Relaxed crystal structures

RbGaI3 (P21/c), relaxed in r2SCAN:
{"group": "P2_1/c", "cell": {"a": 8.197, "b": 9.418, "c": 14.042, "beta": 123.61}, "sites": [["Rb", "4e", 0.2059, 0.1212, 0.2501], ["Ga", "4e", 0.1138, 0.5931, 0.0563], ["I", "4e", 0.0813, 0.1891, 0.9371], ["I", "4e", 0.2951, 0.6906, 0.9643], ["I", "4e", 0.3703, 0.5101, 0.2648]]}
